Relaxed structures from a DFT study of the reaction GeH2(g) + H* → GeH3* (insertion in a surface bond) at a surface Ge atom on H-covered Ge(110)

They can include metastable forms and reference structures, such as a clean host or a free molecule. Learned potentials proposed many of the starting structures, and made any amorphous part.

A slab (Ge61H26), relaxed in r2SCAN+rVV10 with the first 24 atoms held:
87
Lattice="12.0007 0 0 0 11.3144 0 0 0 25" pbc="T T F"
H 0 0.889 6
H 4 0.889 6
H 8.001 0.889 6
H 2 3.354 6
H 6 3.354 6
H 10.001 3.354 6
H 0 6.546 6
H 4 6.546 6
H 8.001 6.546 6
H 2 9.011 6
H 6 9.011 6
H 10.001 9.011 6
Ge 0 0 7.257
Ge 4 0 7.257
Ge 8.001 0 7.257
Ge 2 4.243 7.257
Ge 6 4.243 7.257
Ge 10.001 4.243 7.257
Ge 0 5.657 7.257
Ge 4 5.657 7.257
Ge 8.001 5.657 7.257
Ge 2 9.9 7.257
Ge 6 9.9 7.257
Ge 10.001 9.9 7.257
Ge 0 1.415 9.236
Ge 4 1.415 9.238
Ge 8 1.415 9.235
Ge 2 2.827 9.237
Ge 6 2.826 9.235
Ge 10.001 2.827 9.236
Ge 0 7.073 9.236
Ge 3.999 7.075 9.235
Ge 7.999 7.073 9.236
Ge 1.999 8.486 9.237
Ge 6 8.486 9.238
Ge 10 8.483 9.235
Ge 3.998 0.003 11.233
Ge 1.998 4.24 11.232
Ge 6.001 4.242 11.226
Ge 10.001 4.244 11.226
Ge 0 5.659 11.228
Ge 3.999 5.654 11.225
Ge 8 5.659 11.228
Ge 2 9.899 11.23
Ge 5.999 9.9 11.231
Ge 10 9.897 11.226
Ge -0.001 11.313 11.226
Ge 8.001 11.312 11.224
Ge 3.996 1.414 13.23
Ge 8.004 1.413 13.214
Ge 11.998 1.412 13.219
Ge 1.995 2.831 13.23
Ge 6.001 2.822 13.213
Ge 10.001 2.828 13.216
Ge 4 7.08 13.214
Ge 8 7.074 13.221
Ge 11.999 7.071 13.221
Ge 1.996 8.488 13.228
Ge 6.003 8.491 13.229
Ge 10.001 8.488 13.223
Ge 6.02 4.245 15.193
Ge 1.977 4.265 15.216
Ge 10.001 4.253 15.19
Ge 4.004 5.602 15.166
Ge 8.006 5.645 15.195
Ge 11.986 5.657 15.203
Ge 1.999 9.916 15.202
Ge 6.007 9.922 15.202
Ge 10 9.919 15.194
Ge 0 11.301 15.193
Ge 4.001 11.297 15.203
Ge 8.003 11.307 15.189
H 4.325 6.899 16.268
H 8.007 0.894 16.438
H 11.999 0.888 16.442
H 5.994 3.356 16.447
H 9.999 3.357 16.443
H 9.996 9.022 16.446
H 3.999 0.883 16.453
H 2.022 3.387 16.478
H 7.999 6.535 16.451
H 11.961 6.554 16.45
H 1.99 9.015 16.45
H 6.02 9.031 16.457
H 2.32 6.493 17.493
H 4.187 5.175 17.911
Ge 3.833 6.712 17.872

A slab (Ge61H26), relaxed in r2SCAN+rVV10 with the first 24 atoms held:
87
Lattice="12.0007 0 0 0 11.3144 0 0 0 25" pbc="T T F"
H 0 0.889 6
H 4 0.889 6
H 8.001 0.889 6
H 2 3.354 6
H 6 3.354 6
H 10.001 3.354 6
H 0 6.546 6
H 4 6.546 6
H 8.001 6.546 6
H 2 9.011 6
H 6 9.011 6
H 10.001 9.011 6
Ge 0 0 7.257
Ge 4 0 7.257
Ge 8.001 0 7.257
Ge 2 4.243 7.257
Ge 6 4.243 7.257
Ge 10.001 4.243 7.257
Ge 0 5.657 7.257
Ge 4 5.657 7.257
Ge 8.001 5.657 7.257
Ge 2 9.9 7.257
Ge 6 9.9 7.257
Ge 10.001 9.9 7.257
Ge 0 1.415 9.236
Ge 4 1.414 9.238
Ge 8.001 1.415 9.236
Ge 2 2.826 9.234
Ge 6.001 2.825 9.234
Ge 10.001 2.827 9.237
Ge 0.001 7.074 9.236
Ge 4 7.076 9.234
Ge 8 7.074 9.236
Ge 2 8.486 9.238
Ge 6.001 8.486 9.238
Ge 10.001 8.484 9.236
Ge 0 -0.001 11.227
Ge 4.001 0.003 11.233
Ge 8.001 -0.001 11.228
Ge 1.999 4.242 11.224
Ge 6.003 4.242 11.224
Ge 10.001 4.244 11.228
Ge 0 5.66 11.228
Ge 4.001 5.653 11.22
Ge 8.001 5.66 11.228
Ge 2.002 9.899 11.232
Ge 5.999 9.899 11.231
Ge 10.001 9.898 11.227
Ge 4.001 1.416 13.229
Ge 8.005 1.413 13.22
Ge 11.998 1.414 13.219
Ge 1.997 2.828 13.215
Ge 6.005 2.827 13.215
Ge 10.001 2.832 13.221
Ge 0.001 7.075 13.222
Ge 4.002 7.071 13.213
Ge 8.001 7.075 13.221
Ge 2.001 8.488 13.231
Ge 6.002 8.489 13.23
Ge 10.002 8.489 13.224
Ge 1.967 4.244 15.203
Ge 6.036 4.242 15.203
Ge 10.001 4.259 15.196
Ge 4.003 5.576 15.176
Ge 8.011 5.656 15.201
Ge 11.992 5.656 15.2
Ge 2.001 9.919 15.204
Ge 6.002 9.919 15.204
Ge 10.002 9.919 15.196
Ge 0.002 11.302 15.193
Ge 4.001 11.301 15.203
Ge 8.002 11.302 15.194
H 4.013 6.87 16.217
H 8.006 0.889 16.444
H 11.999 0.889 16.442
H 10.001 3.365 16.449
H 10.004 9.021 16.447
H 4.001 0.888 16.451
H 6.008 3.35 16.454
H 1.993 3.351 16.454
H 8.005 6.548 16.454
H 11.998 6.547 16.455
H 1.995 9.021 16.453
H 6.005 9.021 16.453
Ge 4.014 6.046 17.849
H 2.841 7.089 17.983
H 5.174 7.106 17.98
